Relaxed surfaces of HgCd2 (P63/mmc)

Miller indices refer to the conventional cell with roughly a = 2.9 Å, c = 17.6 Å. A slab's termination, or an adsorbate's site, needn't be the most stable one. Unless it was free, the lattice is the bulk crystal's, which may come from another functional.

A (10-12) slab (20 Cd and 10 Hg atoms), relaxed in r2SCAN+rVV10 with the first 12 atoms held:
30
Lattice="2.9849 0 0 0 18.0266 0 0 0 26.7642" pbc="T T F"
Hg 1.492 11.172 11.318
Cd 0 14.18 11.319
Cd 0 4.92 12.145
Cd 1.492 7.917 12.143
Hg 0 1.665 12.969
Cd 1.492 16.683 12.968
Hg 0 10.431 13.795
Cd 1.492 13.439 13.796
Cd 1.492 4.178 14.621
Cd 0 7.176 14.619
Hg 1.492 0.923 15.446
Cd 0 15.942 15.445
Hg 0 2.494 7.443
Cd 1.492 17.98 8.011
Hg 0 12.341 8.395
Cd 1.492 4.908 8.485
Cd 1.492 9.703 8.775
Cd 1.492 15.048 8.82
Cd 0 7.221 9.572
Hg 1.492 2.651 10.457
Cd 0 17.658 10.591
Cd 0 12.465 16.173
Hg 1.492 9.444 16.307
Cd 0 4.875 17.192
Cd 1.492 15.075 17.944
Cd 1.492 2.393 17.99
Cd 1.492 7.188 18.279
Hg 0 17.782 18.369
Cd 1.492 12.142 18.753
Hg 0 9.602 19.321

A (0001) slab (4 Cd and 2 Hg atoms), relaxed in r2SCAN+rVV10 with the first 2 atoms held:
6
Lattice="2.9849 0 0 -1.4924 2.585 0 0 0 28.7674" pbc="T T F"
Cd 1.492 0.862 12.943
Hg 0 1.723 15.825
Hg 1.492 0.862 7.277
Cd 0 1.723 10.177
Cd 1.492 0.862 18.631
Cd 0 1.723 21.375

A (10-10) slab (20 Cd and 10 Hg atoms), relaxed in r2SCAN+rVV10 with the first 12 atoms held:
30
Lattice="2.9849 0 0 0 17.2693 0 0 0 25.5817" pbc="T T F"
Cd 1.492 1.435 10.637
Cd 1.492 7.199 10.637
Hg 1.492 12.952 10.637
Hg 1.492 4.317 12.36
Cd 1.492 10.07 12.36
Cd 1.492 15.834 12.36
Cd 0 1.435 13.222
Cd 0 7.199 13.222
Hg 0 12.952 13.222
Hg 0 4.317 14.945
Cd 0 10.07 14.945
Cd 0 15.834 14.945
Hg 1.492 4.317 6.763
Hg 0 12.952 7.521
Cd 1.492 9.256 7.597
Cd 1.492 16.648 7.597
Cd 0 1.915 7.857
Cd 0 6.72 7.857
Hg 0 4.317 9.756
Cd 0 10.421 9.817
Cd 0 15.483 9.817
Cd 1.492 1.786 15.765
Cd 1.492 6.849 15.765
Hg 1.492 12.952 15.826
Cd 1.492 10.55 17.725
Cd 1.492 15.354 17.725
Cd 0 0.621 17.985
Cd 0 8.014 17.985
Hg 1.492 4.317 18.06
Hg 0 12.952 18.819

A (11-22) slab (32 Cd and 16 Hg atoms), relaxed in r2SCAN+rVV10 with the first 20 atoms held:
48
Lattice="5.17 0 0 0 17.5254 0 0 0 25.6562" pbc="T T F"
Hg 4.308 3.492 10.622
Hg 3.447 12.254 10.622
Cd 0.862 6.331 11.113
Cd 1.723 15.094 11.113
Cd 3.447 0.398 11.602
Cd 4.308 9.16 11.602
Hg 1.723 3.237 12.093
Hg 0.862 12 12.093
Cd 3.447 6.077 12.584
Cd 4.308 14.84 12.584
Cd 0.862 0.143 13.073
Cd 1.723 8.906 13.073
Hg 4.308 2.983 13.563
Hg 3.447 11.746 13.563
Cd 0.862 5.823 14.054
Cd 1.723 14.586 14.054
Cd 4.308 8.652 14.543
Cd 3.447 17.415 14.543
Hg 1.723 2.729 15.034
Hg 0.862 11.492 15.034
Hg 4.991 2.259 7.138
Hg 2.764 11.022 7.138
Cd 1.576 7.791 7.918
Cd 1.009 16.554 7.918
Cd 0.55 5.104 8.225
Cd 2.035 13.867 8.225
Hg 2.404 2.956 8.424
Hg 0.181 11.719 8.424
Cd 3.526 0.108 8.628
Cd 4.229 8.871 8.628
Cd 3.329 6.086 9.52
Cd 4.426 14.849 9.52
Cd 0.856 0.968 10.201
Cd 1.729 9.73 10.201
Cd 3.441 5.253 15.455
Cd 4.314 14.016 15.455
Cd 0.744 0.135 16.136
Cd 1.841 8.898 16.136
Cd 0.941 6.113 17.028
Cd 1.644 14.875 17.028
Hg 4.989 3.265 17.232
Hg 2.766 12.027 17.232
Cd 3.135 1.117 17.431
Cd 4.62 9.879 17.431
Cd 3.594 7.193 17.738
Cd 4.161 15.955 17.738
Hg 2.406 3.962 18.518
Hg 0.179 12.725 18.518

A (10-11) slab (20 Cd and 10 Hg atoms), relaxed in r2SCAN+rVV10 with the first 12 atoms held:
30
Lattice="2.9849 0 0 1.4924 17.4617 0 0 0 26.7365" pbc="T T F"
Cd 2.985 0.399 11.024
Cd 1.492 9.066 11.45
Cd 2.985 6.099 11.877
Cd 1.492 14.767 12.303
Hg 2.985 11.789 12.729
Hg 2.985 2.994 13.155
Cd 1.492 0.016 13.58
Cd 2.985 8.684 14.006
Cd 1.492 5.717 14.433
Cd 2.985 14.384 14.86
Hg 1.492 11.406 15.285
Hg 1.492 2.611 15.711
Hg 1.499 13.249 6.733
Hg 2.992 3.512 7.737
Cd 1.497 0.867 8.309
Cd 1.496 15.742 8.552
Cd 2.986 8.52 8.823
Cd 1.497 5.944 9.057
Hg 1.486 11.145 9.059
Cd 2.986 13.561 10.046
Hg 1.496 3.284 10.564
Cd 1.491 17.352 16.082
Cd 1.491 8.589 16.683
Cd 2.984 5.044 16.821
Cd 1.49 14.341 17.538
Hg 1.478 11.412 18.299
Cd 2.982 16.793 18.635
Hg 2.971 2.007 18.987
Cd 2.983 7.31 18.955
Cd 1.489 4.673 19.412

A (10-13) slab (20 Cd and 10 Hg atoms), relaxed in r2SCAN+rVV10 with the first 6 atoms held:
30
Lattice="2.9849 0 0 1.4924 18.9307 0 0 0 24.2086" pbc="T T F"
Cd 1.492 4.803 11.909
Hg 2.985 11.109 11.908
Cd 1.492 17.416 11.906
Hg 1.492 1.468 12.301
Cd 2.985 7.774 12.299
Cd 1.492 14.091 12.302
Hg 1.492 3.198 6.652
Hg 2.985 14.028 6.846
Cd 1.492 6.012 6.979
Cd 2.985 0.615 7.122
Cd 2.985 8.523 7.542
Cd 1.492 16.672 7.829
Hg 1.492 12.207 9.083
Hg 2.985 2.833 9.643
Cd 2.985 5.943 9.621
Cd 2.985 18.869 9.733
Cd 1.492 9.161 10.033
Cd 2.985 15.211 10.018
Cd 2.985 3.416 14.176
Cd 2.985 16.297 14.191
Cd 2.985 12.639 14.475
Cd 1.492 6.634 14.587
Hg 1.492 9.744 14.566
Hg 2.985 0.37 15.126
Cd 1.492 14.835 16.38
Cd 1.492 4.054 16.667
Cd 1.492 11.962 17.087
Cd 2.985 6.565 17.23
Hg 2.985 17.479 17.363
Hg 2.985 9.379 17.557

A (20-21) slab (32 Cd and 16 Hg atoms), relaxed in r2SCAN+rVV10 with the first 18 atoms held:
48
Lattice="2.9849 0 0 1.4924 34.6353 0 0 0 24.906" pbc="T T F"
Cd 2.985 27.006 10.626
Cd 1.492 18.331 10.841
Cd 2.985 32.754 11.057
Cd 1.492 24.079 11.271
Hg 1.492 3.855 11.486
Hg 1.492 29.815 11.701
Cd 1.492 9.592 11.915
Cd 2.985 0.917 12.13
Cd 1.492 15.34 12.346
Cd 2.985 6.665 12.56
Hg 1.492 21.076 12.775
Hg 2.985 12.401 12.99
Cd 1.492 26.813 13.204
Cd 2.985 18.138 13.419
Cd 1.492 32.561 13.634
Cd 2.985 23.886 13.849
Hg 2.985 3.662 14.064
Hg 2.985 29.623 14.279
Hg 1.452 13.392 6.823
Hg 1.491 20.968 7.068
Cd 2.983 18.568 8.129
Cd 2.986 23.381 8.173
Cd 1.491 16.02 8.429
Cd 1.493 25.905 8.365
Hg 2.986 4.36 8.473
Hg 2.983 30.231 8.801
Cd 1.493 33.989 8.857
Cd 2.987 9.048 9.23
Cd 1.493 1.855 9.251
Hg 1.497 11.608 9.459
Cd 1.495 6.584 9.849
Cd 2.987 14.064 10.145
Hg 2.974 21.157 10.105
Cd 2.985 9.199 14.546
Cd 1.492 1.035 14.643
Cd 1.494 6.209 15.028
Cd 1.494 16.426 15.29
Cd 2.989 13.913 15.558
Hg 2.981 21.15 15.691
Cd 1.494 25.365 15.947
Hg 1.505 11.401 16.276
Cd 2.985 32.847 16.335
Cd 2.986 27.808 16.658
Cd 2.985 0.731 17.243
Hg 1.493 30.382 17.221
Cd 1.493 8.578 17.278
Hg 1.493 3.34 17.547
Cd 2.987 5.961 17.634

A (11-23) slab (32 Cd and 16 Hg atoms), relaxed in r2SCAN+rVV10 with the first 15 atoms held:
48
Lattice="5.17 0 0 2.585 17.8403 0 0 0 25.9365" pbc="T T F"
Hg 4.308 3.055 11.524
Cd 1.723 8.999 11.523
Cd 4.308 14.953 11.525
Cd 0.862 5.845 12.247
Hg 3.447 11.788 12.246
Cd 6.032 17.732 12.245
Hg 1.723 2.681 12.969
Cd 4.308 8.624 12.968
Cd 6.893 14.578 12.97
Cd 3.447 5.471 13.692
Hg 6.032 11.414 13.691
Cd 3.447 17.357 13.69
Hg 4.308 2.306 14.413
Cd 1.723 8.25 14.412
Cd 4.308 14.203 14.414
Hg 2.568 2.795 6.621
Hg 4.722 10.459 7.168
Cd 5.309 2.178 7.955
Hg 4.242 4.925 8.001
Cd 7.112 17.25 8.024
Cd 3.337 7.759 8.113
Hg 3.549 13.051 8.52
Cd 2.008 10.324 8.608
Cd 4.493 16.079 8.715
Cd 5.961 7.102 9.285
Cd 2.949 1.354 9.548
Hg 1.617 4.024 9.85
Cd 6.961 15.153 10.012
Cd 4.401 9.754 10.269
Hg 6.017 12.368 10.422
Cd 0.701 0.257 10.823
Cd 3.422 6.331 10.825
Cd 0.825 4.857 14.932
Cd 6.013 17.092 15.131
Cd 6.97 13.37 15.617
Hg 3.778 11.196 15.831
Cd 4.322 8.332 15.979
Hg 1.791 1.465 16.36
Cd 3.365 16.303 16.49
Cd 1.829 7.095 17.11
Cd 4.406 5.742 17.304
Cd 4.512 2.828 17.391
Hg 1.458 9.894 17.498
Cd 1.946 4.201 17.552
Cd 5.819 15.325 17.647
Cd 5.581 12.415 18.049
Hg 4.148 0.179 18.253
Hg 3.153 13.84 18.361

A (21-30) slab (44 Cd and 22 Hg atoms), relaxed in r2SCAN+rVV10 with the first 24 atoms held:
66
Lattice="7.8973 0 0 0 17.2693 0 0 0 24.4761" pbc="T T F"
Cd 2.82 1.435 10.447
Cd 2.82 7.199 10.447
Hg 2.82 12.952 10.447
Hg 6.205 4.317 11.098
Cd 6.205 10.07 11.098
Cd 6.205 15.834 11.098
Cd 0 1.435 11.424
Cd 0 7.199 11.424
Hg 0 12.952 11.424
Hg 3.385 4.317 12.075
Cd 3.385 10.07 12.075
Cd 3.385 15.834 12.075
Cd 5.077 1.435 12.401
Cd 5.077 7.199 12.401
Hg 5.077 12.952 12.401
Hg 0.564 4.317 13.052
Cd 0.564 10.07 13.052
Cd 0.564 15.834 13.052
Cd 2.256 1.435 13.378
Cd 2.256 7.199 13.378
Hg 2.256 12.952 13.378
Hg 5.641 4.317 14.029
Cd 5.641 10.07 14.029
Cd 5.641 15.834 14.029
Hg 2.527 4.317 6.704
Hg 2.363 12.952 6.826
Hg 7.534 4.317 7.337
Cd 1.772 9.6 7.37
Cd 1.772 16.304 7.37
Cd 3.229 1.56 7.529
Cd 3.229 7.075 7.529
Cd 6.908 9.907 8.235
Cd 6.908 15.997 8.235
Cd 0.402 1.578 8.4
Cd 0.402 7.057 8.4
Hg 4.923 12.952 8.4
Hg 7.785 12.952 8.379
Hg 4.849 4.317 8.481
Cd 4.1 10.055 8.99
Cd 4.1 15.849 8.99
Cd 5.58 1.467 9.333
Cd 5.58 7.167 9.333
Hg 1.352 4.317 9.923
Cd 1.24 10.338 10.168
Cd 1.24 15.566 10.168
Cd 7.222 1.703 14.308
Cd 7.222 6.931 14.308
Hg 7.11 12.952 14.553
Cd 2.882 10.102 15.143
Cd 2.882 15.802 15.143
Cd 4.361 1.42 15.486
Cd 4.361 7.215 15.486
Hg 3.612 12.952 15.995
Hg 0.676 4.317 16.097
Hg 3.538 4.317 16.076
Cd 0.162 10.213 16.076
Cd 0.162 15.691 16.076
Cd 1.553 1.272 16.241
Cd 1.553 7.362 16.241
Cd 5.232 10.194 16.947
Cd 5.232 15.71 16.947
Cd 6.689 0.966 17.106
Cd 6.689 7.669 17.106
Hg 0.927 12.952 17.139
Hg 6.098 4.317 17.65
Hg 5.934 12.952 17.772
